Relaxed point defects in CaPd2O5 (Pbam)

Each is one defect in a periodic cell, named by the atoms that it adds and removes. Nearby atoms may have rearranged, and its site needn't be the most stable one. Unless it was free, the lattice is the bulk crystal's, which may come from another functional.

One interstitial He atom (Ca4HeO20Pd8), relaxed in r2SCAN with the lattice free:
33
Lattice="0 0 6.0601 7.0381 -0.027 0 -0.031 8.7229 0" pbc="T T T"
O 4.621 0.49 0.001
Ca 0.728 1.469 0.001
Ca 4.29 2.822 0.001
O 1.104 3.812 0.001
O 5.791 4.867 0.001
Ca 2.632 5.799 0.001
Ca 6.102 7.217 0.001
O 2.246 8.136 0.001
O 0.762 6.189 1.434
O 2.541 1.745 1.462
O 6.1 2.551 1.475
Pd 6.976 4.344 1.499
O 4.301 6.892 1.487
Pd 3.404 8.696 1.506
O 6.934 -0.021 1.705
O 3.524 4.267 1.696
O 4.469 0.89 3.031
Pd 6.392 1.355 3.031
Pd 2.908 2.914 3.031
O 0.998 3.504 3.031
O 5.966 5.243 3.031
He 2.11 5.59 3.031
Pd 4.072 5.641 3.031
Pd 0.44 7.371 3.031
O 2.341 7.922 3.031
O 6.934 -0.021 4.357
O 3.524 4.267 4.365
O 2.541 1.745 4.599
O 6.1 2.551 4.587
Pd 6.976 4.344 4.562
O 0.762 6.189 4.628
O 4.301 6.892 4.575
Pd 3.404 8.696 4.555
